Relaxed structures: Fm-3m RbBr(100) on P-3m1 BaMg2Bi2(10-11)

4 cells of RbBr(100) on 2 of BaMg2Bi2(10-11), with [011] along [1-210]; the film is strained by +0.2% and −4.5% in the plane and +0.5% along its normal. The learned potential PET-MAD placed the film on the substrate, for up to three pairs of terminations. DFT then relaxed up to 6 Å on each side of the interface, with the rest of the substrate held and the rest of the film rigid, and the same atoms of each slab alone.

The interface (12 Ba, 24 Bi, 24 Br, 24 Mg and 24 Rb atoms), relaxed in r2SCAN+rVV10:
108
Lattice="4.8605 0 0 0 18.5203 0 0 0 53.76" pbc="T T F"
Mg 2.426 4.896 6.782
Mg 4.857 14.156 6.782
Bi 4.859 6.357 7.073
Bi 2.428 15.617 7.073
Ba 2.429 8.946 7.359
Ba 4.859 18.207 7.359
Bi 2.429 2.222 7.603
Bi 4.859 11.483 7.603
Mg 4.859 3.629 8.504
Mg 2.429 12.89 8.504
Mg 0.001 6.782 10.008
Mg 2.432 16.042 10.008
Bi 2.43 8.273 10.861
Bi 4.86 17.533 10.861
Ba 2.43 1.607 11.144
Ba 0 10.867 11.144
Bi 0 4.191 11.4
Bi 2.43 13.451 11.4
Mg 2.43 5.658 12.226
Mg 0 14.918 12.226
Mg 2.43 8.728 13.81
Mg 0 17.988 13.81
Bi 2.43 0.936 14.636
Bi 0 10.196 14.636
Ba 0 3.52 14.893
Ba 2.43 12.78 14.893
Bi 2.43 6.104 15.149
Bi 0 15.364 15.149
Mg 0 7.572 15.976
Mg 2.43 16.832 15.976
Mg 2.43 1.382 17.559
Mg 0 10.642 17.559
Bi 0 2.849 18.386
Bi 2.43 12.109 18.386
Ba 2.43 5.433 18.642
Ba 0 14.693 18.642
Bi 0 8.017 18.899
Bi 2.43 17.277 18.899
Mg 0 0.225 19.725
Mg 2.43 9.485 19.725
Mg 0 3.295 21.309
Mg 2.43 12.555 21.309
Bi 2.43 4.763 22.135
Bi 0 14.023 22.135
Ba 0.016 7.337 22.42
Ba 2.412 16.596 22.42
Bi 4.808 0.662 22.672
Bi 2.479 9.922 22.672
Mg 2.358 2.142 23.476
Mg 0.067 11.402 23.476
Mg 2.376 5.278 25.031
Mg 0.048 14.537 25.031
Bi 0.015 6.711 25.974
Bi 2.411 15.969 25.972
Ba 4.7 0.025 26.196
Ba 2.58 9.283 26.197
Bi 2.217 2.592 26.387
Bi 0.201 11.852 26.389
Mg 4.61 4.054 27.012
Mg 2.667 13.313 27.014
Rb 1.258 6.64 29.578
Br 3.422 9.027 29.634
Rb 1.096 15.886 29.557
Br 3.808 18.287 29.637
Br 3.901 4.295 29.758
Br 3.33 13.55 29.76
Rb 1.452 2.002 29.944
Rb 0.918 11.261 29.942
Br 1.171 6.643 33.109
Br 1.161 15.9 33.101
Rb 3.619 4.342 33.21
Rb 3.581 8.943 33.154
Rb 3.573 13.603 33.212
Rb 3.612 18.2 33.151
Br 1.187 2.012 33.266
Br 1.144 11.273 33.266
Rb 1.167 2.003 36.623
Br 3.598 4.318 36.623
Rb 1.167 6.633 36.623
Br 3.598 8.948 36.623
Rb 1.167 11.263 36.623
Br 3.598 13.578 36.623
Rb 1.167 15.893 36.623
Br 3.598 18.208 36.623
Br 1.167 2.003 40.067
Rb 3.598 4.318 40.067
Br 1.167 6.633 40.067
Rb 3.598 8.948 40.067
Br 1.167 11.263 40.067
Rb 3.598 13.578 40.067
Br 1.167 15.893 40.067
Rb 3.598 18.208 40.067
Rb 1.176 2.011 43.519
Br 3.604 4.328 43.514
Rb 1.176 6.641 43.519
Br 3.604 8.958 43.514
Rb 1.176 11.271 43.519
Br 3.604 13.588 43.514
Rb 1.176 15.901 43.519
Br 3.604 18.218 43.514
Br 1.165 2.01 46.944
Rb 3.597 4.322 46.946
Br 1.165 6.64 46.944
Rb 3.597 8.953 46.946
Br 1.165 11.27 46.944
Rb 3.597 13.583 46.946
Br 1.165 15.9 46.944
Rb 3.597 18.213 46.946

The strained slab of Fm-3m RbBr(100) alone (24 Br and 24 Rb atoms), relaxed in r2SCAN+rVV10:
48
Lattice="4.8605 0 0 0 18.5203 0 0 0 30.24" pbc="T T F"
Rb 1.161 2.006 6.527
Br 3.59 4.321 6.549
Rb 1.158 6.632 6.538
Br 3.587 8.945 6.517
Rb 1.164 11.261 6.52
Br 3.591 13.584 6.528
Rb 1.161 15.897 6.523
Br 3.591 18.212 6.522
Rb 3.604 8.943 9.939
Rb 3.603 13.574 9.95
Rb 3.607 18.194 9.944
Br 1.176 1.993 9.961
Rb 3.603 4.303 9.97
Br 1.175 6.629 9.961
Br 1.178 11.266 9.955
Br 1.172 15.886 9.957
Rb 1.169 1.99 13.4
Br 3.6 4.305 13.4
Rb 1.169 6.62 13.4
Br 3.6 8.935 13.4
Rb 1.169 11.25 13.4
Br 3.6 13.565 13.4
Rb 1.169 15.88 13.4
Br 3.6 18.195 13.4
Br 1.169 1.99 16.844
Rb 3.6 4.305 16.844
Br 1.169 6.62 16.844
Rb 3.6 8.935 16.844
Br 1.169 11.25 16.844
Rb 3.6 13.565 16.844
Br 1.169 15.88 16.844
Rb 3.6 18.195 16.844
Rb 1.178 1.998 20.296
Br 3.607 4.314 20.291
Rb 1.178 6.628 20.296
Br 3.607 8.944 20.291
Rb 1.178 11.258 20.296
Br 3.607 13.574 20.291
Rb 1.178 15.888 20.296
Br 3.607 18.204 20.291
Br 1.167 1.996 23.72
Rb 3.599 4.309 23.723
Br 1.167 6.626 23.72
Rb 3.599 8.939 23.723
Br 1.167 11.256 23.72
Rb 3.599 13.569 23.723
Br 1.167 15.886 23.72
Rb 3.599 18.199 23.723
